Relaxed point defects in Hf2TaC2 (C2/c)

Each is one defect in a periodic cell, named by the atoms that it adds and removes. Nearby atoms may have rearranged, and its site needn't be the most stable one. Unless it was free, the lattice is the bulk crystal's, which may come from another functional.

One interstitial H atom (C16HHf16Ta8), relaxed in r2SCAN with the lattice free:
41
Lattice="4.4678 4.9065 -5.2501 8.938 -0.0029 -10.5009 -11.0527 -9.8132 -0.0151" pbc="T T T"
Hf 2.007 -4.217 -14.438
Hf 4.757 -2.457 -14.437
C 5.758 -0.851 -13.133
C 8.437 0.779 -13.124
Hf 1.143 -5.687 -11.82
Hf 3.904 -0.775 -11.817
Ta 6.662 0.563 -11.826
Hf 9.443 2.392 -11.815
C -0.705 -5.754 -10.51
C 2.143 -4.128 -10.509
C 7.584 -0.848 -10.495
C 4.906 0.78 -10.507
H 7.7 2.621 -10.388
Ta -2.473 -5.55 -9.198
Hf 0.288 -4.201 -9.199
Hf 3.045 -2.454 -9.184
Ta 5.818 -0.647 -9.187
Hf 5.811 2.455 -9.18
C -4.32 -9.035 -7.887
C -4.24 -5.751 -7.887
C -1.556 -4.121 -7.875
C 4.054 -0.843 -7.877
Hf -3.32 -7.427 -6.57
Ta -3.328 -4.329 -6.575
Hf -0.55 -2.515 -6.578
Hf 2.197 -0.756 -6.571
Ta 4.969 0.585 -6.563
Hf 4.963 4.132 -6.562
C -2.412 -5.75 -5.255
C -5.09 -4.125 -5.263
C 0.352 -0.843 -5.251
C 3.2 0.783 -5.254
Hf -6.937 -7.366 -3.952
Ta -4.173 -5.548 -3.945
Hf -1.409 -4.193 -3.943
Ta -1.411 -0.642 -3.943
Hf 1.346 0.718 -3.935
C -5.942 -5.755 -2.634
C -3.264 -4.119 -2.63
Ta -5.03 -4.325 -1.316
Hf -2.265 -2.516 -1.312

One interstitial O atom (C28Hf28OTa14), relaxed in r2SCAN with the lattice free:
71
Lattice="0.0036 -9.794 0.0003 -0.651 4.8969 10.5242 -10.6591 19.5913 15.7753" pbc="T T T"
Ta -0.424 -5.511 1.324
Hf -0.429 -2.424 1.325
Hf -0.42 0.735 1.317
Hf -1.273 -0.759 3.947
Hf -1.27 2.409 3.946
Ta -1.269 -4.289 3.951
C -0.37 -5.725 5.272
C -3.133 -0.792 5.269
O -3.092 2.441 5.269
C -3.05 5.674 5.268
Hf -2.136 -2.421 6.586
Hf -2.151 0.771 6.568
Ta -2.136 4.279 6.596
C -1.216 -4.091 7.901
C -1.138 -0.818 7.902
C -3.991 0.812 7.89
C -3.909 4.075 7.893
Hf -2.991 -0.745 9.202
Hf -3.005 2.411 9.243
Hf -5.763 4.146 9.22
Ta -2.994 5.5 9.216
Hf -5.755 7.305 9.213
Ta -5.759 10.393 9.213
C -1.996 0.799 10.53
C -2.076 4.083 10.534
C -4.759 5.696 10.527
C -4.839 8.98 10.531
Ta -3.841 4.278 11.846
Hf -6.605 5.629 11.845
Hf -3.829 7.368 11.818
Ta -6.603 9.18 11.849
Hf -6.615 12.269 11.846
Hf -3.84 0.729 11.86
C -2.84 -0.828 13.171
C -5.615 4.075 13.16
C -2.926 5.703 13.169
C -8.376 8.98 13.154
C -5.696 10.596 13.159
C -8.467 15.492 13.158
Hf -4.695 2.405 14.475
Ta -4.699 5.499 14.465
Hf -7.491 7.309 14.476
Hf -4.684 9.007 14.493
Ta -7.454 10.391 14.476
Hf -7.465 13.945 14.474
C -6.461 5.709 15.79
C -6.541 8.967 15.8
C -9.228 10.6 15.777
C -9.317 13.879 15.782
Ta -5.562 4.273 17.11
Hf -5.565 7.37 17.115
Ta -8.326 9.181 17.104
Hf -5.562 10.537 17.114
Hf -8.313 12.271 17.097
Hf -8.329 15.426 17.109
C -7.403 10.594 18.422
C -7.324 13.873 18.419
C -10.17 15.497 18.418
C -10.091 18.775 18.414
Ta -9.164 10.394 19.733
Hf -9.164 13.943 19.728
Hf -9.18 17.099 19.74
C -10.952 20.403 21.037
C -8.262 8.976 21.059
C -8.176 15.491 21.054
Hf -9.999 12.267 22.361
Hf -10.029 15.424 22.363
Ta -10.04 18.979 22.36
Hf -10.885 13.946 24.992
Hf -10.878 17.1 24.991
Ta -10.891 20.189 24.988

One interstitial N atom (C28Hf28NTa14), relaxed in r2SCAN with the lattice free:
71
Lattice="0.0049 -9.784 0.0096 -0.6574 4.882 10.5167 -10.6745 19.5578 15.7574" pbc="T T T"
Ta -0.402 -5.497 1.312
Hf -0.407 -2.409 1.311
Hf -0.397 0.753 1.304
Ta -1.251 -4.266 3.94
Hf -1.254 -0.751 3.936
Hf -1.302 2.419 3.97
C -3.04 5.676 5.247
C -0.341 -5.704 5.256
C -3.112 -0.78 5.262
N -3.076 2.448 5.254
Hf -2.143 0.798 6.546
Ta -2.153 4.219 6.529
Hf -2.118 -2.418 6.577
C -1.207 -4.096 7.889
C -1.116 -0.813 7.893
C -3.981 0.812 7.886
C -3.904 4.08 7.885
Hf -2.974 -0.739 9.19
Hf -2.988 2.41 9.235
Hf -5.755 4.143 9.205
Ta -2.978 5.493 9.185
Hf -5.745 7.305 9.198
Ta -5.75 10.393 9.197
C -1.982 0.803 10.517
C -2.065 4.086 10.517
C -4.745 5.693 10.509
C -4.827 8.975 10.509
Hf -3.831 0.733 11.845
Ta -3.832 4.286 11.841
Hf -6.59 5.632 11.836
Hf -3.821 7.368 11.79
Ta -6.596 9.173 11.826
Hf -6.614 12.263 11.819
C -2.823 -0.818 13.15
C -5.598 4.091 13.146
C -2.906 5.699 13.14
C -8.368 8.975 13.133
C -5.693 10.592 13.133
C -8.458 15.479 13.134
Hf -4.687 2.412 14.458
Ta -4.657 5.559 14.497
Hf -7.487 7.305 14.456
Hf -4.666 8.98 14.48
Ta -7.445 10.384 14.454
Hf -7.443 13.939 14.451
C -6.463 5.699 15.78
C -6.542 8.961 15.777
C -9.222 10.585 15.752
C -9.304 13.863 15.753
Ta -5.553 4.261 17.096
Hf -5.507 7.359 17.056
Ta -8.324 9.171 17.082
Hf -5.556 10.529 17.089
Hf -8.3 12.258 17.068
Hf -8.325 15.412 17.082
C -7.395 10.578 18.398
C -7.315 13.862 18.391
C -10.169 15.474 18.392
C -10.089 18.759 18.385
Ta -9.155 10.382 19.711
Hf -9.159 13.925 19.701
Hf -9.183 17.078 19.715
C -8.257 8.967 21.04
C -8.18 15.474 21.03
C -10.942 20.376 21.006
Hf -9.992 12.247 22.336
Hf -10.041 15.398 22.333
Ta -10.038 18.953 22.329
Hf -10.889 13.92 24.957
Hf -10.87 17.073 24.964
Ta -10.888 20.163 24.957

One interstitial Cl atom (C28ClHf28Ta14), relaxed in r2SCAN with the lattice free:
71
Lattice="-0.0057 -9.8755 0.0006 -0.6422 4.9367 10.5446 -10.654 19.7438 15.8004" pbc="T T T"
Ta -0.446 -5.552 1.317
Hf -0.48 -2.44 1.336
Hf -0.442 0.74 1.312
Ta -1.279 -4.328 3.937
Hf -1.277 -0.745 3.942
Hf -1.239 2.435 3.918
C -3.157 -0.857 5.238
C -3.071 5.786 5.238
C -0.361 -5.758 5.276
Hf -2.172 0.652 6.538
Ta -2.16 4.403 6.537
Hf -2.139 -2.444 6.576
C -1.227 -4.117 7.905
C -1.14 -0.826 7.894
C -3.998 0.81 7.904
Cl -1.181 2.466 7.899
C -3.903 4.112 7.899
Hf -3.014 -0.754 9.225
Hf -5.782 4.214 9.21
Ta -3.011 5.549 9.224
Hf -5.792 7.372 9.232
Ta -5.769 10.472 9.213
Hf -3.25 2.434 9.393
C -2.006 0.815 10.523
C -2.082 4.118 10.527
C -4.77 5.766 10.531
C -4.85 9.038 10.538
Hf -6.597 5.65 11.845
Ta -6.605 9.267 11.841
Hf -6.581 12.367 11.822
Hf -3.855 0.706 11.868
Ta -3.847 4.337 11.851
Hf -3.838 7.431 11.85
C -2.846 -0.83 13.178
C -5.608 4.109 13.164
C -2.927 5.755 13.184
C -8.381 9.054 13.151
C -5.694 10.689 13.174
C -8.471 15.628 13.156
Hf -4.7 2.43 14.48
Ta -4.692 5.529 14.489
Hf -7.433 7.37 14.467
Hf -4.687 9.135 14.493
Ta -7.457 10.475 14.474
Hf -7.458 14.063 14.477
C -6.47 5.747 15.796
C -6.551 9.053 15.804
C -9.222 10.721 15.817
C -9.303 13.954 15.816
Ta -5.565 4.325 17.126
Hf -5.588 7.431 17.133
Ta -8.329 9.272 17.11
Hf -5.558 10.613 17.122
Hf -8.322 12.37 17.119
Hf -8.329 15.541 17.106
C -7.413 10.691 18.435
C -7.321 13.987 18.425
C -10.176 15.631 18.421
C -10.088 18.921 18.415
Ta -9.174 10.464 19.749
Hf -9.166 14.095 19.731
Hf -9.178 17.245 19.749
C -8.251 9.035 21.069
C -8.166 15.638 21.061
C -10.933 20.558 21.072
Hf -9.771 12.367 22.207
Hf -10.008 15.555 22.375
Ta -10.005 19.127 22.375
Hf -10.882 17.244 25.023
Hf -10.849 14.148 25.061
Ta -10.856 20.273 25.062

One interstitial F atom (C28FHf28Ta14), relaxed in r2SCAN with the lattice free:
71
Lattice="-0.0009 -9.8313 0.0096 -0.6404 4.9053 10.5261 -10.6383 19.6461 15.7587" pbc="T T T"
Ta -0.441 -5.534 1.318
Hf -0.462 -2.434 1.316
Hf -0.442 0.734 1.294
Ta -1.278 -4.305 3.923
Hf -1.276 -0.743 3.937
Hf -1.255 2.425 3.915
C -3.132 -0.829 5.244
C -3.06 5.747 5.23
C -0.372 -5.742 5.275
Hf -2.15 0.713 6.547
Ta -2.169 4.361 6.504
Hf -2.132 -2.426 6.565
C -1.226 -4.128 7.884
C -1.133 -0.806 7.883
C -3.976 0.81 7.883
F -1.179 2.449 7.878
C -3.884 4.081 7.866
Hf -2.995 -0.752 9.2
Hf -5.762 4.173 9.184
Ta -2.996 5.512 9.191
Hf -5.769 7.332 9.192
Ta -5.754 10.427 9.181
Hf -3.155 2.416 9.309
C -1.987 0.808 10.492
C -2.07 4.079 10.493
C -4.76 5.728 10.501
C -4.842 8.996 10.504
Hf -3.841 0.711 11.835
Ta -3.84 4.3 11.817
Hf -6.595 5.633 11.815
Hf -3.831 7.389 11.814
Ta -6.601 9.211 11.808
Hf -6.587 12.306 11.798
C -2.841 -0.834 13.147
C -5.595 4.087 13.132
C -2.922 5.715 13.148
C -8.381 8.997 13.116
C -5.688 10.634 13.133
C -8.472 15.557 13.123
Hf -7.434 7.325 14.435
Hf -4.687 9.077 14.448
Ta -7.454 10.42 14.436
Hf -7.44 13.982 14.437
Hf -4.682 2.411 14.46
Ta -4.681 5.501 14.458
C -6.455 5.709 15.763
C -6.543 9.003 15.762
C -9.224 10.635 15.755
C -9.296 13.891 15.759
Ta -5.543 4.292 17.089
Hf -5.564 7.387 17.09
Ta -8.316 9.211 17.067
Hf -5.556 10.561 17.079
Hf -8.315 12.301 17.065
Hf -8.309 15.466 17.067
C -7.402 10.625 18.393
C -7.308 13.91 18.382
C -10.156 15.546 18.378
C -10.075 18.828 18.368
Ta -9.157 10.412 19.708
Hf -9.156 14.001 19.69
Hf -9.165 17.154 19.702
C -8.237 8.984 21.025
C -8.155 15.547 21.011
C -10.926 20.464 21.023
Hf -9.842 12.296 22.217
Hf -10.002 15.464 22.325
Ta -10 19.031 22.325
Hf -10.848 13.999 24.978
Hf -10.866 17.138 24.96
Ta -10.827 20.183 25.011

One interstitial B atom (BC28Hf28Ta14), relaxed in r2SCAN with the lattice free:
71
Lattice="-0.0016 -9.8129 -0.0169 0.6623 4.8884 -10.518 8.0421 0.0466 26.3165" pbc="T T T"
C 1.127 0.787 -7.89
C 1.215 4.09 -7.874
C 0.379 -4.111 -5.277
Ta 1.285 -5.524 -3.945
Hf 1.284 -2.434 -3.945
Hf 1.277 0.726 -3.937
C 2.207 -4.101 -2.64
C 2.292 -0.821 -2.634
Hf 0.413 -7.399 -1.338
Ta 0.431 -4.305 -1.324
Hf 3.212 -2.498 -1.348
Hf 0.444 -0.753 -1.301
Ta 3.201 0.587 -1.299
Hf 3.201 4.155 -1.311
C 1.332 -5.735 -0.018
C 1.437 0.795 -0.011
Hf 2.344 -7.348 1.299
Hf 2.355 -4.141 1.309
Ta 2.394 -0.715 1.389
C 3.333 -5.706 2.607
B 3.3 -2.453 2.623
C 3.268 0.8 2.639
Ta 1.478 -9.184 3.938
Hf 1.476 -5.658 3.936
Ta 4.207 -4.191 3.857
Hf 4.245 -0.765 3.938
Hf 4.257 2.441 3.947
Hf 1.468 -2.479 3.95
C 2.46 -4.101 5.268
C 2.381 -0.793 5.278
C 5.269 0.828 5.265
C 5.166 4.111 5.274
Ta 3.4 -5.493 6.546
Hf 3.389 -2.409 6.595
Hf 3.401 0.752 6.574
C 4.308 -4.085 7.88
C 4.394 -0.805 7.887
Hf 5.323 -5.633 9.184
Hf 5.317 -2.473 9.191
Ta 5.315 0.618 9.191
C 3.557 -9.002 10.486
C 3.479 -5.694 10.497
C 6.306 -4.081 10.513
C 6.222 -0.796 10.523
Hf 4.47 -7.316 11.814
Hf 4.462 -4.137 11.829
Hf 7.222 -2.405 11.835
Ta 4.46 -0.611 11.826
Hf 7.237 0.749 11.835
Ta 7.237 4.32 11.846
C 5.474 -5.693 13.137
C 5.387 0.816 13.137
Ta 6.364 -4.28 14.462
Hf 6.345 -0.711 14.467
Hf 6.392 2.445 14.468
C 7.28 -5.697 15.782
C 7.363 0.837 15.781
Hf 5.495 -9.042 17.066
Ta 5.508 -5.49 17.089
Hf 8.297 -4.149 17.096
Hf 5.525 -2.396 17.103
Ta 8.279 -0.58 17.101
Hf 8.252 2.508 17.112
C 6.433 -4.063 18.401
C 6.506 -0.778 18.403
Hf 7.406 -5.609 19.728
Hf 7.421 -2.455 19.728
Ta 7.407 0.633 19.734
C 8.337 -0.779 21.05
C 7.475 -8.971 23.679
C 7.548 -5.686 23.68
